Relaxed surfaces of Ni15O16 (R-3m)

Miller indices refer to the conventional cell with roughly a = 5.9 Å, c = 29.1 Å. A slab's termination, or an adsorbate's site, needn't be the most stable one. Unless it was free, the lattice is the bulk crystal's, which may come from another functional.

A (10-14) slab (30 Ni and 32 O atoms, net moment 0.1 μB), relaxed in RPBE with the first 31 atoms held:
62
Lattice="5.9696 0 0 0 11.9228 0 0 0 20.482" pbc="T T F"
Ni 2.985 0.068 9.242
Ni 0 5.972 9.244
O 1.383 1.368 9.261
O 4.587 1.368 9.261
Ni 0 2.972 9.258
O 1.383 4.577 9.254
O 4.587 4.577 9.254
Ni 2.985 5.877 9.274
O 1.48 7.427 9.26
O 4.49 7.427 9.26
Ni 0 8.934 9.258
Ni 2.985 8.934 9.258
O 1.48 10.441 9.255
O 4.49 10.441 9.255
Ni 0 11.896 9.271
O 0 5.962 11.208
O 0 0 11.346
Ni 1.519 1.536 11.313
Ni 4.45 1.536 11.313
O 2.985 0.004 11.361
O 0 2.992 11.356
Ni 1.492 4.467 11.367
Ni 4.477 4.467 11.367
O 2.985 5.942 11.377
Ni 1.465 7.398 11.421
Ni 4.504 7.398 11.421
O 0 8.93 11.373
O 2.985 8.934 11.387
Ni 1.492 10.428 11.367
Ni 4.477 10.428 11.367
O 2.985 2.972 11.525
O 2.985 2.958 6.88
Ni 1.536 1.52 7.211
Ni 4.434 1.52 7.211
O 0 2.958 7.216
Ni 1.562 4.348 7.233
Ni 4.408 4.348 7.233
O 2.985 5.931 7.209
Ni 1.504 7.427 7.179
Ni 4.465 7.427 7.179
O 0 8.921 7.185
O 2.985 8.918 7.198
Ni 1.485 10.435 7.167
Ni 4.485 10.435 7.167
O 0 11.895 7.179
O 2.985 11.911 7.19
O 0 5.975 7.308
Ni 0 0.026 13.443
Ni 2.985 0.017 13.44
O 1.526 1.511 13.417
O 4.443 1.511 13.417
Ni 0 3.13 13.448
O 1.658 7.628 13.442
O 4.312 7.628 13.442
O 1.533 10.417 13.434
O 4.437 10.417 13.434
Ni 2.985 2.95 13.499
O 1.658 4.306 13.452
O 4.312 4.306 13.452
Ni 2.985 5.96 13.481
Ni 0 8.84 13.473
Ni 2.985 8.984 13.465

A (10-14) slab (30 Ni and 32 O atoms, net moment 0.1 μB), relaxed in RPBE with the first 31 atoms held:
62
Lattice="5.9696 0 0 0 11.9228 0 0 0 20.482" pbc="T T F"
O 2.985 2.958 5.63
Ni 1.504 7.427 5.929
Ni 4.465 7.427 5.929
O 0 8.921 5.935
O 2.985 8.918 5.948
Ni 1.485 10.435 5.917
Ni 4.485 10.435 5.917
O 0 11.895 5.929
O 2.985 11.911 5.94
Ni 1.536 1.52 5.961
Ni 4.434 1.52 5.961
O 0 2.958 5.966
Ni 1.562 4.348 5.983
Ni 4.408 4.348 5.983
O 2.985 5.931 5.959
O 0 5.975 6.058
Ni 2.985 0.068 7.992
O 1.383 1.368 8.011
O 4.587 1.368 8.011
Ni 0 2.972 8.008
O 1.383 4.577 8.004
O 4.587 4.577 8.004
Ni 2.985 5.877 8.024
Ni 0 5.972 7.994
O 1.48 7.427 8.01
O 4.49 7.427 8.01
Ni 0 8.934 8.008
Ni 2.985 8.934 8.008
O 1.48 10.441 8.005
O 4.49 10.441 8.005
Ni 0 11.896 8.021
O 0 5.964 9.91
O 2.985 8.95 10.007
Ni 1.512 1.521 10.079
Ni 4.457 1.521 10.079
O 0 2.977 10.1
Ni 1.517 4.433 10.122
Ni 4.452 4.433 10.122
O 2.985 5.943 10.131
O 0 8.928 10.126
Ni 1.492 10.429 10.132
Ni 4.477 10.429 10.132
O 2.985 11.914 10.09
O 2.985 2.965 10.158
Ni 1.484 7.417 10.177
Ni 4.486 7.417 10.177
O 0 11.916 10.153
Ni 0 0.015 12.213
Ni 2.985 0.006 12.19
O 1.534 1.508 12.166
O 4.435 1.508 12.166
Ni 2.985 2.931 12.205
Ni 0 3.12 12.192
O 1.665 4.287 12.177
O 4.304 4.287 12.177
Ni 2.985 5.955 12.224
O 1.666 7.633 12.183
O 4.304 7.633 12.183
Ni 0 8.841 12.224
Ni 2.985 8.983 12.215
O 1.539 10.407 12.193
O 4.43 10.407 12.193

A (10-14) slab (30 Ni and 32 O atoms, net moment 0.1 μB), relaxed in RPBE with the first 31 atoms held:
62
Lattice="5.9696 0 0 0 11.9228 0 0 0 20.482" pbc="T T F"
Ni 2.985 2.95 5.733
Ni 0 0.026 5.789
Ni 2.985 0.017 5.792
O 1.526 1.511 5.814
O 4.443 1.511 5.814
Ni 0 3.13 5.784
O 1.658 4.306 5.78
O 4.312 4.306 5.78
Ni 2.985 5.96 5.751
O 1.658 7.628 5.79
O 4.312 7.628 5.79
Ni 0 8.84 5.759
Ni 2.985 8.984 5.767
O 1.533 10.417 5.798
O 4.437 10.417 5.798
O 2.985 2.972 7.707
Ni 1.465 7.398 7.811
Ni 4.504 7.398 7.811
O 2.985 8.934 7.845
O 0 0 7.886
O 2.985 0.004 7.871
Ni 1.519 1.536 7.919
Ni 4.45 1.536 7.919
O 0 2.992 7.876
Ni 1.492 4.467 7.865
Ni 4.477 4.467 7.865
O 2.985 5.942 7.855
O 0 8.93 7.859
Ni 1.492 10.428 7.865
Ni 4.477 10.428 7.865
O 0 5.962 8.024
O 1.475 7.432 9.938
O 4.495 7.432 9.938
Ni 2.985 0.075 9.998
O 1.385 1.378 9.974
O 4.585 1.378 9.974
Ni 0 2.978 9.975
O 1.382 4.594 9.961
O 4.588 4.594 9.961
Ni 2.985 5.891 9.964
Ni 0 5.977 9.965
Ni 0 8.937 9.982
Ni 2.985 8.934 9.96
O 1.486 10.429 9.965
O 4.483 10.429 9.965
Ni 0 11.899 10.009
O 0 5.982 11.902
Ni 1.538 1.529 12.026
Ni 4.431 1.529 12.026
O 0 2.969 12.014
Ni 1.56 4.357 11.988
Ni 4.409 4.357 11.988
O 2.985 5.941 12.018
Ni 1.503 7.43 12.038
Ni 4.466 7.43 12.038
O 0 8.919 12.046
O 2.985 8.916 12.021
O 2.985 11.914 12.047
Ni 1.488 10.434 12.065
Ni 4.482 10.434 12.065
O 0 11.894 12.078
O 2.985 2.968 12.346

A (10-14) slab with C added as an adsorbate (1 C, 30 Ni and 32 O atoms, net moment 0.2 μB), relaxed in RPBE with the first 31 atoms held:
63
Lattice="5.9696 0 0 0 11.9228 0 0 0 20.482" pbc="T T F"
O 2.985 2.958 5.63
Ni 1.504 7.427 5.929
Ni 4.465 7.427 5.929
O 0 8.921 5.935
O 2.985 8.918 5.948
Ni 1.485 10.435 5.917
Ni 4.485 10.435 5.917
O 0 11.895 5.929
O 2.985 11.911 5.94
Ni 1.536 1.52 5.961
Ni 4.434 1.52 5.961
O 0 2.958 5.966
Ni 1.562 4.348 5.983
Ni 4.408 4.348 5.983
O 2.985 5.931 5.959
O 0 5.975 6.058
Ni 2.985 0.068 7.992
O 1.383 1.368 8.011
O 4.587 1.368 8.011
Ni 0 2.972 8.008
O 1.383 4.577 8.004
O 4.587 4.577 8.004
Ni 2.985 5.877 8.024
Ni 0 5.972 7.994
O 1.48 7.427 8.01
O 4.49 7.427 8.01
Ni 0 8.934 8.008
Ni 2.985 8.934 8.008
O 1.48 10.441 8.005
O 4.49 10.441 8.005
Ni 0 11.896 8.021
O 0.009 5.964 9.903
O 0 8.965 10.026
O 2.96 11.92 10.02
O 5.965 11.883 9.993
Ni 1.535 1.511 10.075
Ni 4.473 1.498 10.102
O 0.039 2.984 10.06
O 3.025 2.955 10.129
Ni 1.551 4.421 10.112
Ni 4.479 4.419 10.1
O 2.985 5.955 10.109
O 2.946 8.955 10.148
Ni 1.473 10.434 10.136
Ni 1.434 7.439 10.203
Ni 4.498 7.438 10.154
Ni 4.449 10.466 10.207
O 1.599 1.576 12.119
O 4.605 1.658 12.139
O 4.354 4.275 12.138
Ni 3.065 2.867 12.176
Ni 0.081 3.066 12.185
O 1.726 4.249 12.16
Ni 3.09 5.818 12.244
O 4.404 7.326 12.215
Ni 3.175 8.937 12.245
O 3.996 10.665 12.252
Ni 2.264 11.624 12.29
O 1.914 7.402 12.391
Ni 5.598 11.89 12.441
Ni 0.165 7.272 12.597
C 0.932 10.999 13.479
O 0.914 10.432 14.516

A (10-14) slab with C added as an adsorbate (1 C, 30 Ni and 32 O atoms, net moment 2.9 μB), relaxed in RPBE with the first 31 atoms held:
63
Lattice="5.9696 0 0 0 11.9228 0 0 0 20.482" pbc="T T F"
Ni 2.985 2.95 5.733
Ni 0 0.026 5.789
Ni 2.985 0.017 5.792
O 1.526 1.511 5.814
O 4.443 1.511 5.814
Ni 0 3.13 5.784
O 1.658 4.306 5.78
O 4.312 4.306 5.78
Ni 2.985 5.96 5.751
O 1.658 7.628 5.79
O 4.312 7.628 5.79
Ni 0 8.84 5.759
Ni 2.985 8.984 5.767
O 1.533 10.417 5.798
O 4.437 10.417 5.798
O 2.985 2.972 7.707
Ni 1.465 7.398 7.811
Ni 4.504 7.398 7.811
O 2.985 8.934 7.845
O 0 0 7.886
O 2.985 0.004 7.871
Ni 1.519 1.536 7.919
Ni 4.45 1.536 7.919
O 0 2.992 7.876
Ni 1.492 4.467 7.865
Ni 4.477 4.467 7.865
O 2.985 5.942 7.855
O 0 8.93 7.859
Ni 1.492 10.428 7.865
Ni 4.477 10.428 7.865
O 0 5.962 8.024
O 1.487 7.424 9.814
O 4.483 7.424 9.814
O 1.386 4.603 9.948
O 4.583 4.603 9.948
Ni 2.985 0.058 9.998
O 1.4 1.394 9.96
O 4.57 1.394 9.96
Ni 0 2.99 9.952
Ni 2.985 5.914 9.957
Ni 0 5.989 9.96
Ni 2.985 8.86 9.961
Ni 0 11.896 10.002
Ni 0 8.869 10.106
O 1.526 10.338 10.129
O 4.444 10.338 10.129
O 0 5.922 11.892
O 2.985 0.155 12.037
Ni 1.556 1.652 11.988
Ni 4.414 1.652 11.988
O 0 3.007 12.004
Ni 1.53 4.406 11.994
Ni 4.439 4.406 11.994
O 2.985 5.961 12.004
O 0 0.064 12.071
O 0 8.635 12.174
Ni 1.451 10.675 12.188
Ni 4.519 10.675 12.188
Ni 1.543 7.368 12.279
Ni 4.427 7.368 12.279
O 2.985 3.053 12.352
C 2.985 8.398 12.727
O 2.985 9.593 13.138

A (10-14) slab with C added as an adsorbate (1 C, 30 Ni and 32 O atoms, net moment 2 μB), relaxed in RPBE with the first 31 atoms held:
63
Lattice="5.9696 0 0 0 11.9228 0 0 0 20.482" pbc="T T F"
Ni 2.985 2.95 5.733
Ni 0 0.026 5.789
Ni 2.985 0.017 5.792
O 1.526 1.511 5.814
O 4.443 1.511 5.814
Ni 0 3.13 5.784
O 1.658 4.306 5.78
O 4.312 4.306 5.78
Ni 2.985 5.96 5.751
O 1.658 7.628 5.79
O 4.312 7.628 5.79
Ni 0 8.84 5.759
Ni 2.985 8.984 5.767
O 1.533 10.417 5.798
O 4.437 10.417 5.798
O 2.985 2.972 7.707
Ni 1.465 7.398 7.811
Ni 4.504 7.398 7.811
O 2.985 8.934 7.845
O 0 0 7.886
O 2.985 0.004 7.871
Ni 1.519 1.536 7.919
Ni 4.45 1.536 7.919
O 0 2.992 7.876
Ni 1.492 4.467 7.865
Ni 4.477 4.467 7.865
O 2.985 5.942 7.855
O 0 8.93 7.859
Ni 1.492 10.428 7.865
Ni 4.477 10.428 7.865
O 0 5.962 8.024
O 1.453 1.387 9.94
O 1.55 7.51 9.899
Ni 3.036 0.073 9.988
O 4.615 1.403 9.984
Ni 0.027 2.978 9.992
O 4.492 4.483 10.021
O 1.332 4.63 9.96
Ni 2.958 5.913 9.965
Ni 5.932 5.98 9.982
O 4.537 7.405 9.95
Ni 0.017 8.94 9.973
Ni 3.005 8.947 9.95
O 1.527 10.435 9.97
O 4.488 10.413 9.967
Ni 0.033 11.905 9.994
Ni 3.725 3.952 11.758
O 0.088 6.135 11.923
O 3.101 0.069 12.049
Ni 1.632 1.412 11.977
Ni 4.617 1.572 12.038
O 0.294 2.812 12.037
Ni 1.283 4.515 12.021
O 2.94 5.961 11.993
Ni 4.477 7.393 12.048
Ni 1.526 7.475 12.014
O 0.01 8.949 12.038
O 3.002 8.922 12.029
Ni 1.537 10.417 12.061
Ni 4.536 10.432 12.063
O 0.068 11.857 12.084
C 3.485 3.146 13.271
O 3.357 2.856 14.404

A (10-14) slab with O added as an adsorbate (30 Ni and 33 O atoms, net moment 1.9 μB), relaxed in RPBE with the first 31 atoms held:
63
Lattice="5.9696 0 0 0 11.9228 0 0 0 20.482" pbc="T T F"
Ni 2.985 2.95 5.733
Ni 0 0.026 5.789
Ni 2.985 0.017 5.792
O 1.526 1.511 5.814
O 4.443 1.511 5.814
Ni 0 3.13 5.784
O 1.658 4.306 5.78
O 4.312 4.306 5.78
Ni 2.985 5.96 5.751
O 1.658 7.628 5.79
O 4.312 7.628 5.79
Ni 0 8.84 5.759
Ni 2.985 8.984 5.767
O 1.533 10.417 5.798
O 4.437 10.417 5.798
O 2.985 2.972 7.707
Ni 1.465 7.398 7.811
Ni 4.504 7.398 7.811
O 2.985 8.934 7.845
O 0 0 7.886
O 2.985 0.004 7.871
Ni 1.519 1.536 7.919
Ni 4.45 1.536 7.919
O 0 2.992 7.876
Ni 1.492 4.467 7.865
Ni 4.477 4.467 7.865
O 2.985 5.942 7.855
O 0 8.93 7.859
Ni 1.492 10.428 7.865
Ni 4.477 10.428 7.865
O 0 5.962 8.024
O 1.455 7.396 9.908
O 4.497 7.426 9.932
Ni 2.981 0.064 9.992
O 1.381 1.374 9.976
O 4.578 1.376 9.972
Ni 5.967 2.972 9.97
O 1.381 4.589 9.958
O 4.612 4.619 9.96
Ni 2.974 5.908 9.956
Ni 0.017 5.988 9.968
Ni 0.017 8.914 9.987
Ni 2.963 8.916 9.956
O 1.48 10.422 9.962
O 4.462 10.414 9.952
Ni 5.96 11.891 10.005
O 5.967 5.975 11.9
Ni 1.548 1.539 12.013
Ni 4.429 1.528 12.023
O 5.967 2.973 12.006
Ni 1.562 4.356 11.977
Ni 4.424 4.379 11.992
O 3.001 5.923 11.985
Ni 4.465 7.43 12.027
O 2.973 8.911 11.983
O 5.908 8.958 12.013
O 2.979 11.895 12.038
Ni 1.468 10.429 12.062
Ni 4.46 10.421 12.055
O 5.935 11.869 12.065
O 3 2.978 12.322
Ni 1.514 7.397 12.481
O 1.421 7.416 14.174

A (10-14) slab with O added as an adsorbate (30 Ni and 33 O atoms, net moment 1.7 μB), relaxed in RPBE with the first 31 atoms held:
63
Lattice="5.9696 0 0 0 11.9228 0 0 0 20.482" pbc="T T F"
O 2.985 2.958 5.63
Ni 1.504 7.427 5.929
Ni 4.465 7.427 5.929
O 0 8.921 5.935
O 2.985 8.918 5.948
Ni 1.485 10.435 5.917
Ni 4.485 10.435 5.917
O 0 11.895 5.929
O 2.985 11.911 5.94
Ni 1.536 1.52 5.961
Ni 4.434 1.52 5.961
O 0 2.958 5.966
Ni 1.562 4.348 5.983
Ni 4.408 4.348 5.983
O 2.985 5.931 5.959
O 0 5.975 6.058
Ni 2.985 0.068 7.992
O 1.383 1.368 8.011
O 4.587 1.368 8.011
Ni 0 2.972 8.008
O 1.383 4.577 8.004
O 4.587 4.577 8.004
Ni 2.985 5.877 8.024
Ni 0 5.972 7.994
O 1.48 7.427 8.01
O 4.49 7.427 8.01
Ni 0 8.934 8.008
Ni 2.985 8.934 8.008
O 1.48 10.441 8.005
O 4.49 10.441 8.005
Ni 0 11.896 8.021
O 0 5.96 9.911
O 0 11.907 9.936
O 0 2.973 9.977
O 2.985 8.937 9.981
O 2.985 0.01 10.092
Ni 1.486 1.525 10.147
Ni 4.483 1.525 10.147
Ni 1.494 4.422 10.136
Ni 4.476 4.422 10.136
O 2.985 5.937 10.09
O 0 8.931 10.123
O 2.985 2.993 10.21
Ni 1.478 7.419 10.165
Ni 4.492 7.419 10.164
Ni 1.475 10.453 10.164
Ni 4.494 10.453 10.164
O 1.706 1.472 12.213
O 4.264 1.473 12.213
Ni 2.985 2.977 12.234
O 1.701 4.494 12.203
O 4.269 4.495 12.203
Ni 2.985 6.036 12.225
O 1.658 7.583 12.161
O 4.313 7.584 12.162
Ni 0 8.95 12.221
Ni 2.985 8.929 12.168
O 1.654 10.274 12.16
O 4.315 10.275 12.16
Ni 2.985 11.84 12.229
Ni 0 1.793 12.952
Ni 0 4.216 12.954
O 0 2.999 14.295

A (10-14) slab (30 Ni and 32 O atoms, net moment 0.1 μB), relaxed in RPBE with the first 31 atoms held:
62
Lattice="5.9696 0 0 0 11.9228 0 0 0 20.482" pbc="T T F"
O 2.985 2.958 5.63
Ni 1.504 7.427 5.929
Ni 4.465 7.427 5.929
O 0 8.921 5.935
O 2.985 8.918 5.948
Ni 1.485 10.435 5.917
Ni 4.485 10.435 5.917
O 0 11.895 5.929
O 2.985 11.911 5.94
Ni 1.536 1.52 5.961
Ni 4.434 1.52 5.961
O 0 2.958 5.966
Ni 1.562 4.348 5.983
Ni 4.408 4.348 5.983
O 2.985 5.931 5.959
O 0 5.975 6.058
Ni 2.985 0.068 7.992
O 1.383 1.368 8.011
O 4.587 1.368 8.011
Ni 0 2.972 8.008
O 1.383 4.577 8.004
O 4.587 4.577 8.004
Ni 2.985 5.877 8.024
Ni 0 5.972 7.994
O 1.48 7.427 8.01
O 4.49 7.427 8.01
Ni 0 8.934 8.008
Ni 2.985 8.934 8.008
O 1.48 10.441 8.005
O 4.49 10.441 8.005
Ni 0 11.896 8.021
O 0 5.954 9.917
O 0 11.909 9.939
O 0 2.972 9.969
O 2.985 8.939 9.982
O 2.985 0.024 10.11
Ni 1.497 1.525 10.126
Ni 4.473 1.525 10.126
Ni 1.5 4.42 10.125
Ni 4.469 4.419 10.125
O 2.985 5.925 10.114
O 0 8.933 10.119
O 2.985 2.993 10.218
Ni 1.478 7.422 10.169
Ni 4.491 7.422 10.168
Ni 1.474 10.454 10.167
Ni 4.495 10.455 10.167
Ni 2.985 6.058 12.238
O 1.647 7.608 12.17
O 4.323 7.609 12.17
Ni 2.985 8.941 12.172
Ni 0 8.954 12.221
O 1.649 10.279 12.166
O 4.32 10.28 12.166
Ni 2.985 11.834 12.248
O 1.715 1.513 12.264
O 4.255 1.513 12.264
Ni 2.985 2.973 12.264
O 1.727 4.441 12.274
O 4.243 4.441 12.274
Ni 0 4.252 12.666
Ni 0 1.757 12.768

A (10-14) slab with H added as an adsorbate (1 H, 30 Ni and 32 O atoms, net moment 1.1 μB), relaxed in RPBE with the first 31 atoms held:
63
Lattice="5.9696 0 0 0 11.9228 0 0 0 20.482" pbc="T T F"
O 2.985 2.958 5.63
Ni 1.504 7.427 5.929
Ni 4.465 7.427 5.929
O 0 8.921 5.935
O 2.985 8.918 5.948
Ni 1.485 10.435 5.917
Ni 4.485 10.435 5.917
O 0 11.895 5.929
O 2.985 11.911 5.94
Ni 1.536 1.52 5.961
Ni 4.434 1.52 5.961
O 0 2.958 5.966
Ni 1.562 4.348 5.983
Ni 4.408 4.348 5.983
O 2.985 5.931 5.959
O 0 5.975 6.058
Ni 2.985 0.068 7.992
O 1.383 1.368 8.011
O 4.587 1.368 8.011
Ni 0 2.972 8.008
O 1.383 4.577 8.004
O 4.587 4.577 8.004
Ni 2.985 5.877 8.024
Ni 0 5.972 7.994
O 1.48 7.427 8.01
O 4.49 7.427 8.01
Ni 0 8.934 8.008
Ni 2.985 8.934 8.008
O 1.48 10.441 8.005
O 4.49 10.441 8.005
Ni 0 11.896 8.021
O 5.968 5.968 9.91
O 2.962 8.942 9.996
Ni 1.545 1.52 10.076
Ni 4.478 1.516 10.097
O 0.027 2.97 10.098
Ni 1.529 4.42 10.138
Ni 4.495 4.462 10.112
O 2.987 5.937 10.147
O 5.944 8.923 10.122
Ni 1.485 10.428 10.132
Ni 4.464 10.421 10.132
O 2.989 11.915 10.098
O 5.969 11.895 10.142
Ni 1.458 7.435 10.157
Ni 4.461 7.419 10.187
O 3.049 2.987 10.253
O 1.517 1.435 12.181
O 4.528 1.441 12.199
Ni 0.128 2.943 12.205
O 4.611 4.335 12.243
O 1.632 4.352 12.21
Ni 2.715 6.026 12.207
O 4.231 7.61 12.199
O 1.572 7.667 12.193
Ni 5.905 8.871 12.223
Ni 2.933 8.983 12.232
O 4.379 10.347 12.196
O 1.521 10.394 12.193
Ni 0.02 11.917 12.214
Ni 3.008 11.917 12.197
Ni 3.001 2.922 12.267
H 4.979 5.115 12.7

A (10-14) slab with H added as an adsorbate (1 H, 30 Ni and 32 O atoms, net moment 1 μB), relaxed in RPBE with the first 31 atoms held:
63
Lattice="5.9696 0 0 0 11.9228 0 0 0 20.482" pbc="T T F"
Ni 2.985 2.95 5.733
Ni 0 0.026 5.789
Ni 2.985 0.017 5.792
O 1.526 1.511 5.814
O 4.443 1.511 5.814
Ni 0 3.13 5.784
O 1.658 4.306 5.78
O 4.312 4.306 5.78
Ni 2.985 5.96 5.751
O 1.658 7.628 5.79
O 4.312 7.628 5.79
Ni 0 8.84 5.759
Ni 2.985 8.984 5.767
O 1.533 10.417 5.798
O 4.437 10.417 5.798
O 2.985 2.972 7.707
Ni 1.465 7.398 7.811
Ni 4.504 7.398 7.811
O 2.985 8.934 7.845
O 0 0 7.886
O 2.985 0.004 7.871
Ni 1.519 1.536 7.919
Ni 4.45 1.536 7.919
O 0 2.992 7.876
Ni 1.492 4.467 7.865
Ni 4.477 4.467 7.865
O 2.985 5.942 7.855
O 0 8.93 7.859
Ni 1.492 10.428 7.865
Ni 4.477 10.428 7.865
O 0 5.962 8.024
Ni 2.985 0.078 10.003
O 1.402 1.407 9.992
O 4.568 1.407 9.992
Ni 0 2.982 9.997
O 1.407 4.566 9.966
O 4.563 4.566 9.966
Ni 2.985 5.872 9.967
Ni 0 5.972 9.96
O 1.494 7.444 9.953
O 4.476 7.444 9.953
Ni 0 8.934 9.975
Ni 2.985 8.932 9.954
O 1.501 10.42 9.97
O 4.468 10.42 9.97
Ni 0 11.909 9.983
O 0 5.98 11.942
Ni 1.462 1.427 12.044
Ni 4.507 1.427 12.044
Ni 1.465 4.483 12.024
Ni 4.505 4.483 12.024
Ni 1.51 7.455 12.037
Ni 4.46 7.455 12.037
O 2.985 8.927 12.046
O 2.985 0.001 12.084
O 0 2.985 12.078
O 2.985 5.93 12.063
O 0 8.92 12.056
Ni 1.492 10.41 12.059
Ni 4.478 10.41 12.059
O 0 11.877 12.096
O 2.985 2.97 12.537
H 2.985 2.971 13.51

A (10-14) slab with H added as an adsorbate (1 H, 30 Ni and 32 O atoms, net moment 1.1 μB), relaxed in RPBE with the first 31 atoms held:
63
Lattice="5.9696 0 0 0 11.9228 0 0 0 20.482" pbc="T T F"
O 2.985 2.958 5.63
Ni 1.504 7.427 5.929
Ni 4.465 7.427 5.929
O 0 8.921 5.935
O 2.985 8.918 5.948
Ni 1.485 10.435 5.917
Ni 4.485 10.435 5.917
O 0 11.895 5.929
O 2.985 11.911 5.94
Ni 1.536 1.52 5.961
Ni 4.434 1.52 5.961
O 0 2.958 5.966
Ni 1.562 4.348 5.983
Ni 4.408 4.348 5.983
O 2.985 5.931 5.959
O 0 5.975 6.058
Ni 2.985 0.068 7.992
O 1.383 1.368 8.011
O 4.587 1.368 8.011
Ni 0 2.972 8.008
O 1.383 4.577 8.004
O 4.587 4.577 8.004
Ni 2.985 5.877 8.024
Ni 0 5.972 7.994
O 1.48 7.427 8.01
O 4.49 7.427 8.01
Ni 0 8.934 8.008
Ni 2.985 8.934 8.008
O 1.48 10.441 8.005
O 4.49 10.441 8.005
Ni 0 11.896 8.021
O 5.961 5.958 9.904
O 0.004 0.011 10.142
Ni 1.53 1.532 10.072
Ni 4.472 1.527 10.075
O 0.03 2.984 10.097
Ni 1.539 4.439 10.132
Ni 4.477 4.423 10.1
O 2.978 5.954 10.138
Ni 1.444 7.397 10.139
O 2.937 8.93 10.122
O 5.951 8.933 10.118
Ni 1.483 10.436 10.143
Ni 4.464 10.442 10.125
O 2.986 11.915 10.098
O 3.015 2.975 10.152
Ni 4.476 7.427 10.181
Ni 0.007 0.035 12.208
Ni 2.983 0.037 12.194
O 4.454 1.535 12.164
O 1.58 1.563 12.167
Ni 3.035 2.94 12.208
Ni 0.065 3.099 12.191
O 1.729 4.31 12.193
O 4.388 4.271 12.175
Ni 3.211 5.915 12.205
O 1.398 7.519 12.243
O 4.342 7.587 12.224
Ni 2.994 9.018 12.249
Ni 5.879 8.989 12.214
O 1.471 10.467 12.221
O 4.47 10.503 12.203
H 0.929 6.795 12.698

A (10-14) slab (45 Ni and 48 O atoms), relaxed in r2SCAN with the first 31 atoms held:
93
Lattice="5.8591 0 0 0 11.6994 0 0 0 24.4892" pbc="T T F"
O 0 5.844 11.13
Ni 1.491 1.505 11.223
Ni 4.368 1.505 11.223
O 0 0.002 11.258
O 2.93 0.003 11.269
O 0 2.928 11.269
Ni 1.465 4.383 11.275
Ni 4.394 4.383 11.275
O 2.93 5.837 11.28
Ni 1.439 7.26 11.326
Ni 4.42 7.26 11.326
O 0 8.762 11.28
O 2.93 8.764 11.292
Ni 1.465 10.232 11.275
Ni 4.394 10.232 11.275
O 2.93 2.922 11.42
Ni 0 0 13.345
Ni 2.93 0 13.345
O 1.474 1.478 13.34
O 4.386 1.478 13.34
Ni 0 2.998 13.33
O 1.568 4.285 13.344
O 4.291 4.285 13.344
Ni 2.93 5.85 13.345
O 1.568 7.414 13.345
O 4.291 7.414 13.345
Ni 2.93 8.794 13.331
O 1.474 10.222 13.349
O 4.386 10.222 13.349
Ni 2.93 2.906 13.358
Ni 0 8.702 13.36
O 2.93 2.908 6.902
O 0 8.745 7.144
Ni 1.46 10.241 7.141
Ni 4.399 10.241 7.141
O 0 11.68 7.111
O 2.93 11.687 7.146
Ni 1.5 1.495 7.179
Ni 4.359 1.495 7.179
O 0 2.918 7.172
Ni 1.52 4.291 7.223
Ni 4.339 4.291 7.223
O 2.93 5.834 7.171
Ni 1.477 7.291 7.178
Ni 4.382 7.291 7.178
O 2.93 8.759 7.166
O 0 5.843 7.319
Ni 2.93 0.07 9.18
O 1.348 1.345 9.198
O 4.511 1.345 9.198
Ni 0 2.93 9.201
O 1.364 4.489 9.221
O 4.495 4.489 9.221
Ni 2.93 5.776 9.216
Ni 0 5.857 9.22
O 1.451 7.29 9.23
O 4.408 7.29 9.23
Ni 0 8.765 9.197
Ni 2.93 8.764 9.202
O 1.447 10.249 9.199
O 4.412 10.249 9.199
Ni 0 11.672 9.172
O 2.93 8.787 15.268
O 0 0.013 15.379
Ni 1.465 1.467 15.418
Ni 4.394 1.467 15.418
O 0 2.927 15.403
O 2.93 2.932 15.445
Ni 1.443 4.432 15.363
Ni 4.416 4.432 15.363
O 2.93 5.856 15.413
Ni 1.449 7.294 15.421
Ni 4.41 7.294 15.421
O 0 8.771 15.436
O 2.93 11.694 15.431
O 0 5.843 15.471
Ni 1.48 10.203 15.475
Ni 4.379 10.203 15.475
Ni 0 2.947 17.447
Ni 0 0.056 17.452
O 1.426 1.447 17.474
O 4.433 1.447 17.474
Ni 2.93 2.949 17.455
O 1.43 4.422 17.453
O 4.43 4.422 17.453
Ni 0 5.808 17.464
Ni 2.93 5.957 17.455
O 1.291 7.138 17.462
O 4.568 7.138 17.462
Ni 0 8.768 17.487
O 1.293 10.425 17.468
O 4.566 10.425 17.468
Ni 2.93 11.629 17.481
